Relaxed structures from a DFT study of the aqueous cleavage of the Si-O bond of SiF3-OAs(OH)2 (a cluster model of arsenic-doped oxide) by acid hydrolysis with H3O⁺; 3 further explicit waters

They can include metastable forms and fragments. Learned potentials proposed many of the starting structures.

The reactants' complex (1 As, 3 F, 11 H, 7 O and 1 Si atoms, charge +1, singlet), relaxed in B3LYP-D4 in a continuum of water:
23
pbc="F F F"
O -1.97 -1.69 0.829
As -0.412 -2.627 1.082
O -0.102 -2.938 -0.628
O 0.638 -1.092 1.169
Si 1.57 -0.25 2.12
F 1.053 1.244 2.302
F 1.68 -0.85 3.589
F 3.059 -0.138 1.583
O 0.076 -0.681 -2.176
O -0.641 2.332 0.126
O -1.887 0.261 -0.844
O 1.634 1.218 -1.132
H -2.422 -1.548 1.68
H -0.034 -2.127 -1.198
H -0.457 2.313 1.08
H 0.074 -0.719 -3.145
H 0.765 -0.01 -1.905
H -1.032 3.203 -0.051
H -1.474 1.082 -0.414
H -1.17 -0.101 -1.484
H -1.975 -0.461 -0.128
H 2.112 1.822 -1.72
H 0.916 1.756 -0.734

The products' complex (1 As, 3 F, 11 H, 7 O and 1 Si atoms, charge +1, singlet), relaxed in B3LYP-D4 in a continuum of water:
23
pbc="F F F"
O 0.297 -1.297 2.148
As 1.886 -0.801 1.418
O 1.442 -1.504 -0.221
O 1.274 0.853 0.97
Si 1.044 1.526 -2.133
F 0.341 2.709 -1.344
F 0.918 1.929 -3.665
F 2.59 1.563 -1.783
O -1.374 1.493 1.156
O -1.701 -2.299 0.588
O 0.368 0.101 -1.903
O -2.053 -0.132 -0.654
H 0.458 -1.791 2.971
H 2.21 -1.965 -0.601
H -0.396 1.339 1.154
H -1.495 2.423 0.909
H 1.921 1.523 1.25
H -2.454 -2.542 1.151
H -0.979 -2.018 1.207
H 0.796 -0.557 -1.248
H -1.284 -0.079 -1.278
H -1.967 -1.056 -0.171
H -1.842 0.581 0.08

An intermediate (1 As, 3 F, 11 H, 7 O and 1 Si atoms, charge +1, singlet), relaxed in B3LYP-D4 in a continuum of water:
23
pbc="F F F"
O -1.105 0.254 2.337
As -0.66 -1.479 1.964
O -1.787 -1.729 0.533
O 0.614 -0.962 0.821
Si 2.102 -0.291 0.876
F 2.705 -1.214 2.118
F 3.208 -0.838 -0.172
F 2.36 1.084 1.696
O 0.52 -0.443 -2.635
O -0.788 1.899 0.222
O -1.706 0.048 -1.32
O 1.581 0.88 -0.544
H -1.656 0.308 3.137
H -2.617 -2.157 0.807
H -1.109 2.813 0.262
H 0.602 -0.075 -3.531
H 0.766 -1.38 -2.711
H -0.979 1.473 1.096
H -0.91 -0.188 -1.895
H -1.799 -0.696 -0.62
H -1.425 0.87 -0.784
H 0.783 1.42 -0.285
H 1.301 0.403 -1.372

An intermediate (1 As, 3 F, 11 H, 7 O and 1 Si atoms, charge +1, singlet), relaxed in B3LYP-D4 in a continuum of water:
23
pbc="F F F"
O 0.83 -1.56 -1.446
As -0.282 -0.308 -2.231
O 0.869 1.127 -2.13
O -0.973 0.156 -0.665
Si -2.175 -0.6 0.216
F -1.72 -1.868 1.149
F -2.515 -1.685 -1.067
F -1.806 0.452 1.534
O 0.793 0.751 1.863
O 1.65 2.256 -0.025
O -3.74 -0.055 0.266
O 1.759 -1.422 0.88
H 1.326 -2.077 -2.104
H 1.383 1.246 -2.948
H 1.248 3.142 0.019
H 1.045 0.98 2.773
H -0.197 0.694 1.835
H 1.299 1.707 0.769
H 1.331 1.795 -0.908
H -4.321 -0.468 -0.39
H 1.375 -0.583 1.328
H 1.378 -1.482 -0.096
H 1.444 -2.199 1.377

An intermediate (1 As, 3 F, 11 H, 7 O and 1 Si atoms, charge +1, singlet), relaxed in B3LYP-D4 in a continuum of water:
23
pbc="F F F"
O 1.563 1.813 -1.17
As 1.909 0.098 -1.519
O 0.349 -0.014 -2.451
O 1.194 -0.525 0.137
Si 0.886 -2.221 0.714
F 0.648 -3.8 1.205
F 1.739 -2.72 -0.582
F 1.683 -1.863 2.083
O -1.873 2.154 0.396
O 0.324 1.205 1.783
O -0.747 -1.901 0.624
O -1.742 -0.084 -0.92
H 2.324 2.229 -0.728
H 0.362 -0.795 -3.033
H -0.444 1.656 1.363
H -1.748 2.947 -0.152
H -2.699 2.303 0.886
H 0.974 1.903 1.959
H 0.859 0.225 0.771
H -1.827 0.799 -0.424
H -1.338 -2.624 0.889
H -1.424 -0.788 -0.256
H -0.972 0.003 -1.578
